Relaxed crystal structures

Ca23MgGe4O32 (Cmmm), relaxed in HSE06:
{"group": "Cmmm", "cell": {"a": 13.194, "b": 13.298, "c": 9.36}, "sites": [["Ca", "2a", 0, 0, 0], ["Ca", "2b", 0.5, 0, 0], ["Ca", "2c", 0.5, 0, 0.5], ["Ca", "4e", 0.25, 0.25, 0], ["Ca", "4f", 0.25, 0.25, 0.5], ["Ca", "16r", 0.1231, 0.1247, 0.2534], ["Ca", "16r", 0.1258, 0.3752, 0.2497], ["Mg", "2d", 0, 0, 0.5], ["Ge", "4h", 0.2461, 0, 0.5], ["Ge", "4i", 0, 0.2499, 0], ["O", "4k", 0, 0, 0.2612], ["O", "4l", 0, 0.5, 0.2506], ["O", "8m", 0.25, 0.25, 0.2517], ["O", "8n", 0, 0.2508, 0.2088], ["O", "8o", 0.2484, 0, 0.2916], ["O", "8p", 0.1041, 0.145, 0], ["O", "8p", 0.1049, 0.3545, 0], ["O", "8q", 0.138, 0.1016, 0.5], ["O", "8q", 0.1484, 0.3957, 0.5]]}

Ca23BiGe4O32 (Amm2), relaxed in HSE06:
{"group": "Amm2", "cell": {"a": 9.402, "b": 13.448, "c": 13.296}, "sites": [["Ca", "2a", 0, 0, 0.0001], ["Ca", "2a", 0, 0, 0.4998], ["Ca", "2b", 0.5, 0, 0], ["Ca", "4d", 0, 0.2497, 0.2504], ["Ca", "4e", 0.5, 0.2497, 0.7496], ["Ca", "8f", 0.2493, 0.1242, 0.1249], ["Ca", "8f", 0.2492, 0.1242, 0.875], ["Ca", "8f", 0.2489, 0.1263, 0.6256], ["Ca", "8f", 0.2507, 0.1259, 0.3745], ["Bi", "2b", 0.5, 0, 0.5037], ["Ge", "2a", 0, 0, 0.2507], ["Ge", "2a", 0, 0, 0.7496], ["Ge", "4e", 0.5, 0.2428, 0.9993], ["O", "4c", 0.2082, 0, 0.2511], ["O", "4c", 0.2076, 0, 0.7489], ["O", "4c", 0.2451, 0, 0.5005], ["O", "4c", 0.249, 0, 0], ["O", "4d", 0, 0.1035, 0.1466], ["O", "4d", 0, 0.1042, 0.3548], ["O", "4d", 0, 0.1044, 0.6453], ["O", "4d", 0, 0.1036, 0.8537], ["O", "4e", 0.5, 0.1414, 0.895], ["O", "4e", 0.5, 0.1418, 0.1045], ["O", "4e", 0.5, 0.1575, 0.3963], ["O", "4e", 0.5, 0.1571, 0.602], ["O", "8f", 0.2494, 0.25, 0.2499], ["O", "8f", 0.2889, 0.247, 0.9998]]}

Ca23Ge4AsO32 (P1), relaxed in HSE06:
{"group": "P1", "cell": {"a": 9.363, "b": 9.429, "c": 9.475, "alpha": 90.59, "beta": 89.95, "gamma": 90.23}, "sites": [["As", "1a", 0.022, 0.2061, 0.7415], ["Ca", "1a", 0.2452, 0.2501, 0.0058], ["Ca", "1a", -0.002, 0.2546, 0.2527], ["Ca", "1a", 0.7564, 0.2512, -0.0045], ["Ca", "1a", 0.262, -0.0094, 0.7534], ["Ca", "1a", 0.2519, -0.0008, 0.2534], ["Ca", "1a", 0.5011, 0.2509, 0.2509], ["Ca", "1a", 0.7555, 0.2512, 0.5047], ["Ca", "1a", 0.4982, 0.252, 0.7493], ["Ca", "1a", 0.2426, 0.2487, 0.4974], ["Ca", "1a", 0.7484, 0.0014, 0.2518], ["Ca", "1a", 0.7432, 0.0026, 0.7508], ["Ca", "1a", 0.5022, 0.7403, 0.7472], ["Ca", "1a", 0.7495, 0.749, -0.0014], ["Ca", "1a", 0.5007, 0.7496, 0.2486], ["Ca", "1a", 0.2509, 0.7473, 0.0011], ["Ca", "1a", 0.7617, 0.4933, 0.75], ["Ca", "1a", 0.7493, 0.5003, 0.2494], ["Ca", "1a", -0.0003, 0.7497, 0.2503], ["Ca", "1a", 0.2516, 0.749, 0.4985], ["Ca", "1a", -0.0008, 0.756, 0.7447], ["Ca", "1a", 0.7494, 0.7508, 0.4989], ["Ca", "1a", 0.2503, 0.5006, 0.2509], ["Ca", "1a", 0.237, 0.4998, 0.7511], ["Ge", "1a", 0.0017, -0.0002, 0.0182], ["Ge", "1a", 0.5, 0.0009, 0.5001], ["Ge", "1a", 0.499, 0.4975, -0.002], ["Ge", "1a", -0.0004, 0.5072, 0.4969], ["O", "1a", 0.2272, 0.2376, 0.7525], ["O", "1a", 0.2505, 0.2496, 0.252], ["O", "1a", 0.2102, -0.0018, 0.0045], ["O", "1a", 0.795, -0.001, 0.0012], ["O", "1a", 0.5, -0.0013, 0.7103], ["O", "1a", 0.4999, 0, 0.2929], ["O", "1a", 0.497, 0.2903, -0.0013], ["O", "1a", 0.0025, 0.199, 0.019], ["O", "1a", 0.7486, 0.2505, 0.2501], ["O", "1a", 0.7347, 0.2462, 0.75], ["O", "1a", 0.708, 0.0015, 0.5012], ["O", "1a", 0.2916, -0.0009, 0.5029], ["O", "1a", 0.0004, -0.0035, 0.2185], ["O", "1a", 0.0088, 0.0171, 0.7937], ["O", "1a", -0.0001, 0.3083, 0.4851], ["O", "1a", 0.4967, 0.2077, 0.5023], ["O", "1a", 0.7512, 0.7521, 0.7496], ["O", "1a", 0.7492, 0.7511, 0.2481], ["O", "1a", 0.7089, 0.499, -0.0025], ["O", "1a", 0.2878, 0.4979, -0.0011], ["O", "1a", 0.0003, 0.5195, 0.6988], ["O", "1a", 0.0003, 0.5072, 0.2855], ["O", "1a", 0.0009, 0.7973, -0.0035], ["O", "1a", 0.4997, 0.7067, -0.0021], ["O", "1a", 0.2512, 0.7501, 0.249], ["O", "1a", 0.25, 0.7486, 0.7507], ["O", "1a", 0.2128, 0.5028, 0.4992], ["O", "1a", 0.7885, 0.5046, 0.4978], ["O", "1a", 0.4994, 0.5003, 0.205], ["O", "1a", 0.4956, 0.4963, 0.7914], ["O", "1a", 0.5003, 0.7924, 0.4992], ["O", "1a", 0.0009, 0.716, 0.4948]]}

Ca23PbGe4O32 (Cmmm), relaxed in HSE06:
{"group": "Cmmm", "cell": {"a": 13.301, "b": 13.387, "c": 9.438}, "sites": [["Ca", "2a", 0, 0, 0], ["Ca", "2b", 0.5, 0, 0], ["Ca", "2c", 0.5, 0, 0.5], ["Ca", "4e", 0.25, 0.25, 0], ["Ca", "4f", 0.25, 0.25, 0.5], ["Ca", "16r", 0.125, 0.1259, 0.2487], ["Ca", "16r", 0.1252, 0.3756, 0.2496], ["Pb", "2d", 0, 0, 0.5], ["Ge", "4g", 0.2498, 0, 0], ["Ge", "4j", 0, 0.2547, 0.5], ["O", "4k", 0, 0, 0.239], ["O", "4l", 0, 0.5, 0.2494], ["O", "8m", 0.25, 0.25, 0.2489], ["O", "8n", 0, 0.2515, 0.2911], ["O", "8o", 0.2493, 0, 0.2087], ["O", "8p", 0.1464, 0.1044, 0], ["O", "8p", 0.1459, 0.3963, 0], ["O", "8q", 0.1044, 0.3569, 0.5], ["O", "8q", 0.1059, 0.1534, 0.5]]}

Ca23Ge4AsO32 (P1), relaxed in r2SCAN:
{"group": "P1", "cell": {"a": 9.363, "b": 9.428, "c": 9.469, "alpha": 90.57, "beta": 89.95, "gamma": 90.23}, "sites": [["As", "1a", 0.0215, 0.2065, 0.7401], ["Ca", "1a", 0.2449, 0.2503, 0.0055], ["Ca", "1a", -0.0019, 0.2543, 0.253], ["Ca", "1a", 0.7565, 0.2513, -0.0043], ["Ca", "1a", 0.2616, -0.0091, 0.7536], ["Ca", "1a", 0.2518, -0.0007, 0.2533], ["Ca", "1a", 0.501, 0.2508, 0.2508], ["Ca", "1a", 0.7549, 0.2512, 0.5047], ["Ca", "1a", 0.4975, 0.2518, 0.7496], ["Ca", "1a", 0.2431, 0.2486, 0.4978], ["Ca", "1a", 0.7485, 0.0014, 0.2518], ["Ca", "1a", 0.7436, 0.0025, 0.7513], ["Ca", "1a", 0.5021, 0.7407, 0.7473], ["Ca", "1a", 0.7494, 0.7491, -0.0012], ["Ca", "1a", 0.5006, 0.7497, 0.2487], ["Ca", "1a", 0.2509, 0.7474, 0.0011], ["Ca", "1a", 0.7611, 0.4936, 0.7502], ["Ca", "1a", 0.7493, 0.5003, 0.2496], ["Ca", "1a", -0.0003, 0.7497, 0.25], ["Ca", "1a", 0.2516, 0.7491, 0.4988], ["Ca", "1a", -0.0007, 0.7564, 0.7453], ["Ca", "1a", 0.7494, 0.7509, 0.4991], ["Ca", "1a", 0.2504, 0.5005, 0.2511], ["Ca", "1a", 0.2373, 0.4995, 0.7514], ["Ge", "1a", 0.0015, -0.0001, 0.0176], ["Ge", "1a", 0.5001, 0.0008, 0.5002], ["Ge", "1a", 0.4991, 0.4976, -0.0018], ["Ge", "1a", -0.0005, 0.5075, 0.4973], ["O", "1a", 0.2293, 0.2385, 0.7523], ["O", "1a", 0.2503, 0.2496, 0.2522], ["O", "1a", 0.2108, -0.0017, 0.0044], ["O", "1a", 0.794, -0.0009, 0.0014], ["O", "1a", 0.5001, -0.0014, 0.7109], ["O", "1a", 0.4999, 0, 0.2924], ["O", "1a", 0.4972, 0.2897, -0.001], ["O", "1a", 0.0022, 0.1999, 0.0192], ["O", "1a", 0.7487, 0.2506, 0.2503], ["O", "1a", 0.7348, 0.2464, 0.75], ["O", "1a", 0.7087, 0.0016, 0.5013], ["O", "1a", 0.2912, -0.0008, 0.5031], ["O", "1a", 0.0004, -0.0031, 0.2188], ["O", "1a", 0.008, 0.0158, 0.7951], ["O", "1a", -0.0002, 0.308, 0.4864], ["O", "1a", 0.4969, 0.2084, 0.5022], ["O", "1a", 0.7511, 0.7519, 0.7497], ["O", "1a", 0.7493, 0.7511, 0.2484], ["O", "1a", 0.7095, 0.4991, -0.0022], ["O", "1a", 0.2873, 0.498, -0.0008], ["O", "1a", 0.0002, 0.5196, 0.6996], ["O", "1a", 0.0002, 0.5067, 0.2855], ["O", "1a", 0.0008, 0.7965, -0.0031], ["O", "1a", 0.4997, 0.7073, -0.0019], ["O", "1a", 0.2511, 0.7501, 0.2492], ["O", "1a", 0.2499, 0.7486, 0.7508], ["O", "1a", 0.2133, 0.5027, 0.4995], ["O", "1a", 0.7878, 0.5045, 0.4981], ["O", "1a", 0.4994, 0.5003, 0.2058], ["O", "1a", 0.4959, 0.4964, 0.791], ["O", "1a", 0.5004, 0.7919, 0.4993], ["O", "1a", 0.0009, 0.7167, 0.4951]]}

Ca23Ge4TeO32 (Amm2), relaxed in r2SCAN:
{"group": "Amm2", "cell": {"a": 9.375, "b": 13.488, "c": 13.294}, "sites": [["Ca", "2a", 0, 0, 0], ["Ca", "2a", 0, 0, 0.4976], ["Ca", "2b", 0.5, 0, 0.4985], ["Ca", "4d", 0, 0.2466, 0.2434], ["Ca", "4e", 0.5, 0.2441, 0.7548], ["Ca", "8f", 0.2412, 0.1283, 0.8736], ["Ca", "8f", 0.2485, 0.1237, 0.6244], ["Ca", "8f", 0.2495, 0.1243, 0.374], ["Ca", "8f", 0.2627, 0.1242, 0.1239], ["Ge", "2a", 0, 0, 0.2461], ["Ge", "2a", 0, 0, 0.7481], ["Ge", "4e", 0.5, 0.2411, 0.5082], ["Te", "2b", 0.5, 0, 0.9572], ["O", "4c", 0.2055, 0, 0.7501], ["O", "4c", 0.2112, 0, 0.2467], ["O", "4c", 0.2488, 0, 0.4984], ["O", "4c", 0.2517, 0, 0.9916], ["O", "4d", 0, 0.1031, 0.1418], ["O", "4d", 0, 0.1033, 0.3507], ["O", "4d", 0, 0.1039, 0.6442], ["O", "4d", 0, 0.1053, 0.8542], ["O", "4e", 0.5, 0.1365, 0.6072], ["O", "4e", 0.5, 0.1447, 0.3969], ["O", "4e", 0.5, 0.155, 0.9096], ["O", "4e", 0.5, 0.1654, 0.1147], ["O", "8f", 0.2494, 0.2496, 0.7501], ["O", "8f", 0.2875, 0.2465, 0.5016]]}

Ca23NiGe4O32 (Cmmm), relaxed in HSE06:
{"group": "Cmmm", "cell": {"a": 13.175, "b": 13.301, "c": 9.355}, "sites": [["Ca", "2a", 0, 0, 0], ["Ca", "2b", 0.5, 0, 0], ["Ca", "2c", 0.5, 0, 0.5], ["Ca", "4e", 0.25, 0.25, 0], ["Ca", "4f", 0.25, 0.25, 0.5], ["Ca", "16r", 0.1224, 0.1245, 0.2546], ["Ca", "16r", 0.126, 0.3752, 0.2494], ["Ni", "2d", 0, 0, 0.5], ["Ge", "4h", 0.2461, 0, 0.5], ["Ge", "4i", 0, 0.2497, 0], ["O", "4k", 0, 0, 0.2592], ["O", "4l", 0, 0.5, 0.2508], ["O", "8m", 0.25, 0.25, 0.2522], ["O", "8n", 0, 0.251, 0.2091], ["O", "8o", 0.2482, 0, 0.2918], ["O", "8p", 0.1041, 0.1451, 0], ["O", "8p", 0.105, 0.3547, 0], ["O", "8q", 0.1371, 0.1008, 0.5], ["O", "8q", 0.1488, 0.3956, 0.5]]}

Ca23Ge4VO32 (Cmmm), relaxed in HSE06:
{"group": "Cmmm", "cell": {"a": 13.198, "b": 13.295, "c": 9.36}, "sites": [["Ca", "2a", 0, 0, 0], ["Ca", "2b", 0.5, 0, 0], ["Ca", "2c", 0.5, 0, 0.5], ["Ca", "4e", 0.25, 0.25, 0], ["Ca", "4f", 0.25, 0.25, 0.5], ["Ca", "16r", 0.1228, 0.1246, 0.2539], ["Ca", "16r", 0.1258, 0.3752, 0.2493], ["Ge", "4h", 0.2474, 0, 0.5], ["Ge", "4i", 0, 0.2497, 0], ["V", "2d", 0, 0, 0.5], ["O", "4k", 0, 0, 0.2583], ["O", "4l", 0, 0.5, 0.2507], ["O", "8m", 0.25, 0.25, 0.252], ["O", "8n", 0, 0.2508, 0.2089], ["O", "8o", 0.2487, 0, 0.2916], ["O", "8p", 0.1041, 0.1452, 0], ["O", "8p", 0.1049, 0.3546, 0], ["O", "8q", 0.1385, 0.1008, 0.5], ["O", "8q", 0.1481, 0.3955, 0.5]]}

Ca23SnGe4O32 (Amm2), relaxed in HSE06:
{"group": "Amm2", "cell": {"a": 9.42, "b": 13.297, "c": 13.39}, "sites": [["Ca", "2a", 0, 0, 0], ["Ca", "2a", 0, 0, 0.4986], ["Ca", "2b", 0.5, 0, 0.0005], ["Ca", "4d", 0, 0.2462, 0.2523], ["Ca", "4e", 0.5, 0.2494, 0.2466], ["Ca", "8f", 0.2436, 0.1257, 0.6274], ["Ca", "8f", 0.2491, 0.1261, 0.8764], ["Ca", "8f", 0.2496, 0.1245, 0.1252], ["Ca", "8f", 0.2561, 0.1241, 0.3765], ["Sn", "2b", 0.5, 0, 0.5175], ["Ge", "2b", 0.5, 0, 0.2464], ["Ge", "2b", 0.5, 0, 0.7576], ["Ge", "4d", 0, 0.2496, 0.5004], ["O", "4c", 0.2418, 0, 0.5052], ["O", "4c", 0.2494, 0, 0.9996], ["O", "4c", 0.2896, 0, 0.2487], ["O", "4c", 0.2929, 0, 0.7522], ["O", "4d", 0, 0.1456, 0.1037], ["O", "4d", 0, 0.1457, 0.3974], ["O", "4d", 0, 0.1463, 0.8963], ["O", "4d", 0, 0.1467, 0.606], ["O", "4e", 0.5, 0.1021, 0.6479], ["O", "4e", 0.5, 0.1043, 0.1406], ["O", "4e", 0.5, 0.1051, 0.8549], ["O", "4e", 0.5, 0.1076, 0.3418], ["O", "8f", 0.2087, 0.2493, 0.5009], ["O", "8f", 0.2494, 0.2497, 0.2508]]}

Ca23Ge4SbO32 (Amm2), relaxed in HSE06:
{"group": "Amm2", "cell": {"a": 9.385, "b": 13.438, "c": 13.295}, "sites": [["Ca", "2a", 0, 0, 0], ["Ca", "2a", 0, 0, 0.4983], ["Ca", "2b", 0.5, 0, 0.4986], ["Ca", "4d", 0, 0.2483, 0.2462], ["Ca", "4e", 0.5, 0.2468, 0.7515], ["Ca", "8f", 0.2454, 0.1268, 0.8736], ["Ca", "8f", 0.2494, 0.1244, 0.3739], ["Ca", "8f", 0.249, 0.1241, 0.6241], ["Ca", "8f", 0.2567, 0.1249, 0.1243], ["Ge", "2a", 0, 0, 0.2473], ["Ge", "2a", 0, 0, 0.7488], ["Ge", "4e", 0.5, 0.2431, 0.5033], ["Sb", "2b", 0.5, 0, 0.979], ["O", "4c", 0.2067, 0, 0.7498], ["O", "4c", 0.2096, 0, 0.2476], ["O", "4c", 0.2491, 0, 0.4985], ["O", "4c", 0.2494, 0, 0.9958], ["O", "4d", 0, 0.1034, 0.3516], ["O", "4d", 0, 0.1036, 0.1434], ["O", "4d", 0, 0.1038, 0.6448], ["O", "4d", 0, 0.1046, 0.8537], ["O", "4e", 0.5, 0.1397, 0.6049], ["O", "4e", 0.5, 0.1443, 0.3954], ["O", "4e", 0.5, 0.1526, 0.9023], ["O", "4e", 0.5, 0.16, 0.108], ["O", "8f", 0.2496, 0.2497, 0.7495], ["O", "8f", 0.2891, 0.2472, 0.5]]}
